Relaxed structures: Al0.1875Ga0.8125As/MgS on GaAs(110)

Each layer is strained to the substrate's lattice, and an alloy is one quasirandom cell.

A superlattice of the two layers (Al6As32Ga26Mg32S32), relaxed in r2SCAN:
128
Lattice="7.9917 0 0 0 11.302 0 0 0 31.944" pbc="T T T"
Al 0 0.094 1.017
As 1.998 4.359 0.97
As 5.994 4.359 0.97
Al 0 5.732 1.012
Al 3.996 5.733 1.014
As 1.986 9.999 0.978
As 6.006 9.999 0.978
Ga 3.996 0.053 1.068
As 0 1.581 2.961
As 3.996 1.586 2.975
Ga 1.995 3.005 2.995
Ga 5.997 3.005 2.995
As 0 7.225 2.959
As 3.996 7.229 2.958
Ga 1.997 8.647 3.006
Ga 5.995 8.647 3.005
Ga 0 0.165 4.968
Ga 3.996 0.162 4.976
As 2 4.399 5.003
As 5.992 4.399 5.003
Ga 0 5.814 4.968
Ga 3.996 5.817 4.967
As 1.997 10.05 5.005
As 5.994 10.05 5.005
As 0 1.569 6.98
As 3.996 1.57 6.983
Ga 1.998 2.986 7.002
Ga 5.994 2.986 7.002
As 0 7.22 6.981
As 3.996 7.219 6.98
Ga 1.999 8.637 7.002
Ga 5.992 8.637 7.003
Al 0 0.161 8.985
Ga 3.996 0.158 8.988
As 1.998 4.399 9.007
As 5.994 4.399 9.007
Al 0 5.807 8.984
Al 3.996 5.807 8.984
As 1.996 10.049 9.008
As 5.996 10.049 9.008
As 0 1.57 10.987
As 3.996 1.57 10.99
Ga 1.998 2.986 11.014
Ga 5.994 2.986 11.014
As 0 7.222 10.984
As 3.996 7.22 10.986
Ga 1.999 8.638 11.015
Ga 5.992 8.638 11.015
Ga 0 0.182 12.999
Ga 3.996 0.178 12.999
As 1.998 4.411 13.018
As 5.994 4.411 13.018
Ga 0 5.833 12.998
Ga 3.996 5.833 12.999
As 1.997 10.061 13.018
As 5.994 10.061 13.018
Ga 1.998 2.892 14.934
Ga 5.994 2.892 14.934
Ga 1.998 8.542 14.935
Ga 5.994 8.542 14.935
As 0 1.515 15.033
As 3.996 1.515 15.031
As 0 7.165 15.033
As 3.996 7.166 15.033
S 1.998 4.109 16.997
S 5.994 4.109 16.997
Mg 0 5.536 17.032
Mg 3.996 5.536 17.033
S 1.998 9.761 16.997
S 5.994 9.761 16.997
Mg 0 11.188 17.033
Mg 3.996 11.188 17.032
S 0 1.266 19.046
S 3.996 1.266 19.046
Mg 1.998 2.663 18.989
Mg 5.994 2.663 18.989
S 0 6.917 19.046
S 3.996 6.917 19.046
Mg 1.998 8.314 18.988
Mg 5.994 8.314 18.988
S 1.998 4.089 20.979
S 5.994 4.089 20.979
Mg 0 5.495 21.016
Mg 3.996 5.495 21.016
S 1.998 9.74 20.979
S 5.994 9.74 20.979
Mg 0 11.146 21.017
Mg 3.996 11.146 21.015
S 0 1.269 22.997
S 3.996 1.269 22.995
Mg 1.998 2.675 22.968
Mg 5.994 2.675 22.968
S 0 6.92 22.996
S 3.996 6.92 22.996
Mg 1.998 8.326 22.967
Mg 5.994 8.326 22.967
S 1.998 4.093 24.954
S 5.994 4.093 24.954
Mg 0 5.499 24.976
Mg 3.996 5.498 24.976
S 1.998 9.744 24.953
S 5.994 9.744 24.953
Mg 0 11.15 24.977
Mg 3.996 11.15 24.974
Mg 1.998 2.664 26.929
Mg 5.993 2.664 26.929
Mg 1.998 8.316 26.927
Mg 5.993 8.316 26.927
S 0 1.258 26.973
S 3.996 1.258 26.967
S 0 6.91 26.97
S 3.996 6.909 26.971
S 1.997 4.082 28.905
S 5.995 4.082 28.905
Mg 3.996 5.474 28.949
S 1.999 9.733 28.904
S 5.993 9.733 28.904
Mg 0 5.477 28.95
Mg 0 11.129 28.954
Mg 3.996 11.136 28.956
S 3.996 1.277 30.946
Mg 2.009 2.718 30.934
Mg 5.983 2.718 30.934
Mg 2.001 8.375 30.929
Mg 5.991 8.375 30.929
S 0 1.279 30.956
S 0 6.928 30.954
S 3.996 6.924 30.952
